Relaxed surfaces of Nb2C (P-3m1)

Miller indices refer to the conventional cell with roughly a = 3.1 Å, c = 5.0 Å. A slab's termination, or an adsorbate's site, needn't be the most stable one. Unless it was free, the lattice is the bulk crystal's, which may come from another functional.

A (0001) slab (3 C and 6 Nb atoms), relaxed in r2SCAN:
9
Lattice="3.1333 0 0 -1.5666 2.7135 0 0 0 27.2408" pbc="T T F"
Nb 1.567 0.904 7.424
C 0 0 8.628
Nb 0 1.809 9.868
Nb 1.567 0.904 12.379
C 0 0 13.62
Nb 0 1.809 14.862
Nb 1.567 0.904 17.373
C 0 0 18.613
Nb 0 1.809 19.817

A (01-11) slab (7 C and 14 Nb atoms), relaxed in r2SCAN:
21
Lattice="3.1333 0 0 -1.5666 5.6738 0 0 0 29.4738" pbc="T T F"
Nb 0 4.134 7.53
C 1.567 5.604 7.501
Nb 1.567 1.405 7.82
Nb 1.567 5.423 9.803
C 1.567 1.283 9.975
Nb 0 2.814 10.161
Nb 1.567 1.068 12.151
C 0 2.595 12.352
Nb 1.567 4.121 12.552
Nb 0 2.365 14.537
C 1.567 3.893 14.737
Nb 0 5.421 14.937
Nb 1.567 3.665 16.922
C 0 5.191 17.122
Nb 0 1.044 17.323
Nb 0 4.972 19.312
C 0 0.829 19.499
Nb 1.567 2.363 19.671
Nb 0 0.708 21.653
Nb 0 3.653 21.943
C 1.567 2.183 21.973

A (01-12) slab (9 C and 18 Nb atoms), relaxed in r2SCAN:
27
Lattice="3.1333 0 0 0 7.3676 0 0 0 30.076" pbc="T T F"
Nb 1.567 1.434 7.534
C 0 7.326 7.685
Nb 1.567 5.888 8.133
Nb 0 3.495 9.225
C 1.567 1.99 9.572
Nb 0 0.501 9.899
Nb 1.567 5.508 11.044
C 0 4 11.358
Nb 1.567 2.499 11.673
Nb 0 0.133 12.901
C 1.567 5.992 13.203
Nb 0 4.485 13.507
Nb 1.567 2.139 14.729
C 0 0.627 15.038
Nb 1.567 6.483 15.347
Nb 0 4.138 16.569
C 1.567 2.63 16.872
Nb 0 1.122 17.175
Nb 1.567 6.123 18.403
C 0 4.622 18.717
Nb 1.567 3.115 19.032
Nb 0 0.753 20.177
C 1.567 6.632 20.504
Nb 0 5.128 20.851
Nb 1.567 2.734 21.943
C 0 1.296 22.391
Nb 1.567 7.189 22.542

A (01-13) slab (10 C and 20 Nb atoms), relaxed in r2SCAN:
30
Lattice="3.1333 0 0 -1.5666 9.5444 0 0 0 28.7133" pbc="T T F"
Nb 1.567 1.335 7.537
C 1.567 9.471 7.981
Nb 0 8.165 8.705
Nb 0 3.751 8.861
C 1.567 2.351 9.414
Nb 0 0.935 10.028
Nb 1.567 6.056 10.216
C 0 4.634 10.812
Nb 1.567 3.218 11.4
Nb 0 8.364 11.624
C 1.567 6.938 12.222
Nb 0 5.512 12.809
Nb 0 1.132 13.066
C 0 9.253 13.645
Nb 1.567 7.825 14.229
Nb 1.567 3.46 14.484
C 0 2.032 15.068
Nb 1.567 0.608 15.648
Nb 0 5.772 15.904
C 1.567 4.347 16.492
Nb 0 2.921 17.089
Nb 1.567 8.067 17.313
C 0 6.65 17.901
Nb 1.567 5.229 18.497
Nb 1.567 0.806 18.685
C 1.567 8.934 19.299
Nb 0 7.533 19.853
Nb 0 3.12 20.009
C 1.567 1.814 20.732
Nb 0 0.405 21.176
